Relaxed surfaces of MgBi (R-3m)

Miller indices refer to the conventional cell with roughly a = 4.6 Å, c = 92.8 Å. A slab's termination, or an adsorbate's site, needn't be the most stable one. Unless it was free, the lattice is the bulk crystal's, which may come from another functional.

A (0001) slab (10 Bi and 10 Mg atoms), relaxed in RPBE:
20
Lattice="4.7375 0 0 -2.3688 4.1028 0 0 0 43.9637" pbc="T T F"
Bi 0 0 7.214
Bi 2.369 1.368 8.818
Mg 0 2.735 10.82
Bi 0 0 12.292
Mg 2.369 1.368 13.505
Mg 0 0 15.406
Bi 2.369 1.368 16.535
Mg 0 2.735 18.23
Bi 0 0 19.873
Mg 2.369 1.368 21.026
Mg 0 0 22.938
Bi 2.369 1.368 24.09
Mg 0 2.735 25.734
Bi 0 0 27.429
Mg 2.369 1.368 28.558
Mg 0 0 30.458
Bi 2.369 1.368 31.672
Mg 0 2.735 33.143
Bi 0 0 35.146
Bi 2.369 1.368 36.75

A (0001) slab with Cl added as an adsorbate (30 Bi, 1 Cl and 30 Mg atoms), relaxed in RPBE with the first 54 atoms held:
61
Lattice="0 8.2057 0 -7.1063 4.1028 0 0 0 43.9637" pbc="T T F"
Bi 0 0 5.964
Bi -2.369 4.103 5.964
Bi -4.738 8.206 5.964
Bi -2.369 1.368 7.568
Bi -4.738 5.47 7.568
Bi 0 5.47 7.568
Mg -4.738 2.735 9.57
Mg 0 2.735 9.57
Mg -2.369 6.838 9.57
Bi 0 0 11.042
Bi -2.369 4.103 11.042
Bi -4.738 8.206 11.042
Mg -2.369 1.368 12.255
Mg -4.738 5.47 12.255
Mg 0 5.47 12.255
Mg 0 0 14.156
Mg -2.369 4.103 14.156
Mg -4.738 8.206 14.156
Bi -2.369 1.368 15.285
Bi -4.738 5.47 15.285
Bi 0 5.47 15.285
Mg -4.738 2.735 16.98
Mg 0 2.735 16.98
Mg -2.369 6.838 16.98
Bi 0 0 18.623
Bi -2.369 4.103 18.623
Bi -4.738 8.206 18.623
Mg -2.369 1.368 19.776
Mg -4.738 5.47 19.776
Mg 0 5.47 19.776
Mg 0 0 21.688
Mg -2.369 4.103 21.688
Mg -4.738 8.206 21.688
Bi -2.369 1.368 22.84
Bi -4.738 5.47 22.84
Bi 0 5.47 22.84
Mg -4.738 2.735 24.484
Mg 0 2.735 24.484
Mg -2.369 6.838 24.484
Bi 0 0 26.179
Bi -2.369 4.103 26.179
Bi -4.738 8.206 26.179
Mg -2.369 1.368 27.308
Mg -4.738 5.47 27.308
Mg 0 5.47 27.308
Mg 0 0 29.208
Mg -2.369 4.103 29.208
Mg -4.738 8.206 29.208
Bi -2.369 1.368 30.422
Bi -4.738 5.47 30.422
Bi 0 5.47 30.422
Mg -4.738 2.735 31.893
Mg 0 2.735 31.893
Mg -2.369 6.838 31.893
Bi -4.738 5.47 33.98
Bi -1.779 3.762 34.054
Bi -0.59 7.865 34.054
Bi -4.738 8.887 34.054
Bi -2.369 1.368 35.876
Bi 0 5.47 35.876
Cl -4.738 5.47 36.584

A (0001) slab with Cl added as an adsorbate (30 Bi, 1 Cl and 30 Mg atoms), relaxed in RPBE with the first 54 atoms held:
61
Lattice="0 8.2057 0 -7.1063 4.1028 0 0 0 43.9637" pbc="T T F"
Bi 0 0 5.964
Bi -2.369 4.103 5.964
Bi -4.738 8.206 5.964
Bi -2.369 1.368 7.568
Bi -4.738 5.47 7.568
Bi 0 5.47 7.568
Mg -4.738 2.735 9.57
Mg 0 2.735 9.57
Mg -2.369 6.838 9.57
Bi 0 0 11.042
Bi -2.369 4.103 11.042
Bi -4.738 8.206 11.042
Mg -2.369 1.368 12.255
Mg -4.738 5.47 12.255
Mg 0 5.47 12.255
Mg 0 0 14.156
Mg -2.369 4.103 14.156
Mg -4.738 8.206 14.156
Bi -2.369 1.368 15.285
Bi -4.738 5.47 15.285
Bi 0 5.47 15.285
Mg -4.738 2.735 16.98
Mg 0 2.735 16.98
Mg -2.369 6.838 16.98
Bi 0 0 18.623
Bi -2.369 4.103 18.623
Bi -4.738 8.206 18.623
Mg -2.369 1.368 19.776
Mg -4.738 5.47 19.776
Mg 0 5.47 19.776
Mg 0 0 21.688
Mg -2.369 4.103 21.688
Mg -4.738 8.206 21.688
Bi -2.369 1.368 22.84
Bi -4.738 5.47 22.84
Bi 0 5.47 22.84
Mg -4.738 2.735 24.484
Mg 0 2.735 24.484
Mg -2.369 6.838 24.484
Bi 0 0 26.179
Bi -2.369 4.103 26.179
Bi -4.738 8.206 26.179
Mg -2.369 1.368 27.308
Mg -4.738 5.47 27.308
Mg 0 5.47 27.308
Mg 0 0 29.208
Mg -2.369 4.103 29.208
Mg -4.738 8.206 29.208
Bi -2.369 1.368 30.422
Bi -4.738 5.47 30.422
Bi 0 5.47 30.422
Mg -4.738 2.735 31.893
Mg 0 2.735 31.893
Mg -2.369 6.838 31.893
Bi -2.348 3.87 33.895
Bi -6.894 4.202 33.895
Bi -4.309 7.958 33.893
Bi -0.004 5.473 35.403
Bi -2.165 1.26 35.607
Bi -4.542 5.348 35.607
Cl -1.653 6.425 37.254

A (0001) slab (30 Bi and 30 Mg atoms), relaxed in RPBE with the first 54 atoms held:
60
Lattice="0 8.2057 0 -7.1063 4.1028 0 0 0 43.9637" pbc="T T F"
Bi 0 0 5.964
Bi -2.369 4.103 5.964
Bi -4.738 8.206 5.964
Bi -2.369 1.368 7.568
Bi -4.738 5.47 7.568
Bi 0 5.47 7.568
Mg -4.738 2.735 9.57
Mg 0 2.735 9.57
Mg -2.369 6.838 9.57
Bi 0 0 11.042
Bi -2.369 4.103 11.042
Bi -4.738 8.206 11.042
Mg -2.369 1.368 12.255
Mg -4.738 5.47 12.255
Mg 0 5.47 12.255
Mg 0 0 14.156
Mg -2.369 4.103 14.156
Mg -4.738 8.206 14.156
Bi -2.369 1.368 15.285
Bi -4.738 5.47 15.285
Bi 0 5.47 15.285
Mg -4.738 2.735 16.98
Mg 0 2.735 16.98
Mg -2.369 6.838 16.98
Bi 0 0 18.623
Bi -2.369 4.103 18.623
Bi -4.738 8.206 18.623
Mg -2.369 1.368 19.776
Mg -4.738 5.47 19.776
Mg 0 5.47 19.776
Mg 0 0 21.688
Mg -2.369 4.103 21.688
Mg -4.738 8.206 21.688
Bi -2.369 1.368 22.84
Bi -4.738 5.47 22.84
Bi 0 5.47 22.84
Mg -4.738 2.735 24.484
Mg 0 2.735 24.484
Mg -2.369 6.838 24.484
Bi 0 0 26.179
Bi -2.369 4.103 26.179
Bi -4.738 8.206 26.179
Mg -2.369 1.368 27.308
Mg -4.738 5.47 27.308
Mg 0 5.47 27.308
Mg 0 0 29.208
Mg -2.369 4.103 29.208
Mg -4.738 8.206 29.208
Bi -2.369 1.368 30.422
Bi -4.738 5.47 30.422
Bi 0 5.47 30.422
Mg -4.738 2.735 31.893
Mg 0 2.735 31.893
Mg -2.369 6.838 31.893
Bi -1.854 3.806 34.097
Bi -0.515 7.909 34.097
Bi -4.738 8.8 34.097
Bi -4.738 5.47 34.185
Bi -2.369 1.368 35.895
Bi 0 5.47 35.895
